Relaxed structures: CaIn3

In CaIn3, one Ca atom in 6 was replaced by Na, Sc or Hf. All runs used one cell of 24 atoms, in which the atoms and the lattice relaxed.

CaIn3 (P63/mmc), relaxed in r2SCAN+SOC:
{"group": "P6_3/mmc", "cell": {"a": 6.764, "c": 5.226}, "sites": [["Ca", "2d", "1/3", "2/3", 0.75], ["In", "6h", 0.1592, 0.3184, 0.25]]}

CaIn3 (P63/mmc), relaxed in HSE06:
{"group": "P6_3/mmc", "cell": {"a": 6.801, "c": 5.257}, "sites": [["Ca", "2c", "1/3", "2/3", 0.25], ["In", "6h", 0.1591, 0.3182, 0.75]]}

CaIn3 (P63/mmc), relaxed in HSE12s:
{"group": "P6_3/mmc", "cell": {"a": 6.814, "c": 5.263}, "sites": [["Ca", "2d", "1/3", "2/3", 0.75], ["In", "6h", 0.1587, 0.3174, 0.25]]}

Na substituting for Ca in CaIn3 (P63/mmc), 1 in 6, relaxed in r2SCAN:
{"group": "R32", "cell": {"a": 11.637, "c": 15.832}, "sites": [["Ca", "6c", 0, 0, 0.1651], ["Ca", "9d", 0, 0.3314, 0], ["In", "9d", 0, 0.8247, 0], ["In", "9e", 0, 0.5091, 0.5], ["In", "18f", 0.0014, 0.831, 0.3337], ["In", "18f", 0.0048, 0.508, 0.1667], ["Na", "3b", 0, 0, 0.5]]}

Na substituting for Ca in CaIn3 (P63/mmc), 1 in 6, relaxed in PBEsol:
{"group": "R32", "cell": {"a": 11.472, "c": 15.785}, "sites": [["Ca", "6c", 0, 0, 0.1657], ["Ca", "9d", 0, 0.3317, 0], ["In", "9d", 0, 0.8268, 0], ["In", "9e", 0, 0.5074, 0.5], ["In", "18f", 0.001, 0.8312, 0.3337], ["In", "18f", 0.0038, 0.5062, 0.1669], ["Na", "3b", 0, 0, 0.5]]}

Na substituting for Ca in CaIn3 (P63/mmc), 1 in 6, relaxed in r2SCAN+SOC:
{"group": "R32", "cell": {"a": 11.644, "c": 15.805}, "sites": [["Ca", "6c", 0, 0, 0.1649], ["Ca", "9d", 0, 0.3313, 0], ["In", "9d", 0, 0.8243, 0], ["In", "9e", 0, 0.5094, 0.5], ["In", "18f", 0.0016, 0.831, 0.3337], ["In", "18f", 0.0048, 0.5082, 0.1667], ["Na", "3b", 0, 0, 0.5]]}

Na substituting for Ca in CaIn3 (P63/mmc), 1 in 6, relaxed in HSE06:
{"group": "R32", "cell": {"a": 11.71, "c": 15.908}, "sites": [["Ca", "6c", 0, 0, 0.1651], ["Ca", "9d", 0, 0.3312, 0], ["In", "9d", 0, 0.8244, 0], ["In", "9e", 0, 0.5095, 0.5], ["In", "18f", 0.0017, 0.8307, 0.3337], ["In", "18f", 0.0049, 0.5081, 0.1668], ["Na", "3b", 0, 0, 0.5]]}

Na substituting for Ca in CaIn3 (P63/mmc), 1 in 6, relaxed in HSE12s:
{"group": "R32", "cell": {"a": 11.736, "c": 15.913}, "sites": [["Ca", "6c", 0, 0, 0.1648], ["Ca", "9d", 0, 0.3311, 0], ["In", "9d", 0, 0.8235, 0], ["In", "9e", 0, 0.51, 0.5], ["In", "18f", 0.0018, 0.8306, 0.3337], ["In", "18f", 0.005, 0.5085, 0.1667], ["Na", "3b", 0, 0, 0.5]]}

Sc substituting for Ca in CaIn3 (P63/mmc), 1 in 6, relaxed in r2SCAN:
{"group": "R32", "cell": {"a": 11.608, "c": 15.624}, "sites": [["Ca", "6c", 0, 0, 0.1623], ["Ca", "9d", 0, 0.3297, 0], ["In", "9d", 0, 0.8194, 0], ["In", "9e", 0, 0.51, 0.5], ["In", "18f", 0.0033, 0.8341, 0.3355], ["In", "18f", 0.0062, 0.5078, 0.1652], ["Sc", "3b", 0, 0, 0.5]]}

Sc substituting for Ca in CaIn3 (P63/mmc), 1 in 6, relaxed in PBEsol:
{"group": "R32", "cell": {"a": 11.454, "c": 15.546}, "sites": [["Ca", "6c", 0, 0, 0.1637], ["Ca", "9d", 0, 0.3306, 0], ["In", "9d", 0, 0.8224, 0], ["In", "9e", 0, 0.5082, 0.5], ["In", "18f", 0.0026, 0.8338, 0.3357], ["In", "18f", 0.0054, 0.5066, 0.1654], ["Sc", "3b", 0, 0, 0.5]]}

Sc substituting for Ca in CaIn3 (P63/mmc), 1 in 6, relaxed in r2SCAN+SOC:
{"group": "R32", "cell": {"a": 11.603, "c": 15.618}, "sites": [["Ca", "6c", 0, 0, 0.1623], ["Ca", "9d", 0, 0.3298, 0], ["In", "9d", 0, 0.8194, 0], ["In", "9e", 0, 0.51, 0.5], ["In", "18f", 0.0033, 0.8341, 0.3355], ["In", "18f", 0.0061, 0.5078, 0.1652], ["Sc", "3b", 0, 0, 0.5]]}

Sc substituting for Ca in CaIn3 (P63/mmc), 1 in 6, relaxed in HSE06:
{"group": "R32", "cell": {"a": 11.662, "c": 15.695}, "sites": [["Ca", "6c", 0, 0, 0.1623], ["Ca", "9d", 0, 0.3293, 0], ["In", "9d", 0, 0.819, 0], ["In", "9e", 0, 0.5104, 0.5], ["In", "18f", 0.0036, 0.8342, 0.3357], ["In", "18f", 0.0063, 0.5078, 0.165], ["Sc", "3b", 0, 0, 0.5]]}

Sc substituting for Ca in CaIn3 (P63/mmc), 1 in 6, relaxed in HSE12s:
{"group": "R32", "cell": {"a": 11.681, "c": 15.715}, "sites": [["Ca", "6c", 0, 0, 0.1618], ["Ca", "9d", 0, 0.3291, 0], ["In", "9d", 0, 0.8182, 0], ["In", "9e", 0, 0.5108, 0.5], ["In", "18f", 0.0038, 0.8343, 0.3356], ["In", "18f", 0.0065, 0.5081, 0.165], ["Sc", "3b", 0, 0, 0.5]]}

Hf substituting for Ca in CaIn3 (P63/mmc), 1 in 6, relaxed in r2SCAN:
{"group": "R32", "cell": {"a": 11.564, "c": 15.625}, "sites": [["Ca", "6c", 0, 0, 0.1603], ["Ca", "9d", 0, 0.3288, 0], ["Hf", "3b", 0, 0, 0.5], ["In", "9d", 0, 0.8166, 0], ["In", "9e", 0, 0.5096, 0.5], ["In", "18f", 0.0043, 0.8364, 0.3356], ["In", "18f", 0.0075, 0.5077, 0.165]]}

Hf substituting for Ca in CaIn3 (P63/mmc), 1 in 6, relaxed in PBEsol:
{"group": "R32", "cell": {"a": 11.42, "c": 15.535}, "sites": [["Ca", "6c", 0, 0, 0.1621], ["Ca", "9d", 0, 0.3297, 0], ["Hf", "3b", 0, 0, 0.5], ["In", "9d", 0, 0.82, 0], ["In", "9e", 0, 0.508, 0.5], ["In", "18f", 0.0035, 0.8357, 0.3358], ["In", "18f", 0.0066, 0.5066, 0.1652]]}

Hf substituting for Ca in CaIn3 (P63/mmc), 1 in 6, relaxed in r2SCAN+SOC:
{"group": "R32", "cell": {"a": 11.558, "c": 15.619}, "sites": [["Ca", "6c", 0, 0, 0.1601], ["Ca", "9d", 0, 0.3287, 0], ["Hf", "3b", 0, 0, 0.5], ["In", "9d", 0, 0.8164, 0], ["In", "9e", 0, 0.5098, 0.5], ["In", "18f", 0.0044, 0.8365, 0.3356], ["In", "18f", 0.0076, 0.5077, 0.165]]}

Hf substituting for Ca in CaIn3 (P63/mmc), 1 in 6, relaxed in HSE06:
{"group": "R32", "cell": {"a": 11.616, "c": 15.69}, "sites": [["Ca", "6c", 0, 0, 0.1604], ["Ca", "9d", 0, 0.3284, 0], ["Hf", "3b", 0, 0, 0.5], ["In", "9d", 0, 0.8163, 0], ["In", "9e", 0, 0.5098, 0.5], ["In", "18f", 0.0046, 0.8364, 0.3358], ["In", "18f", 0.0076, 0.5077, 0.1648]]}

Hf substituting for Ca in CaIn3 (P63/mmc), 1 in 6, relaxed in HSE12s:
{"group": "R32", "cell": {"a": 11.633, "c": 15.71}, "sites": [["Ca", "6c", 0, 0, 0.1597], ["Ca", "9d", 0, 0.3282, 0], ["Hf", "3b", 0, 0, 0.5], ["In", "9d", 0, 0.8152, 0], ["In", "9e", 0, 0.5101, 0.5], ["In", "18f", 0.0048, 0.8367, 0.3356], ["In", "18f", 0.0079, 0.5081, 0.1648]]}
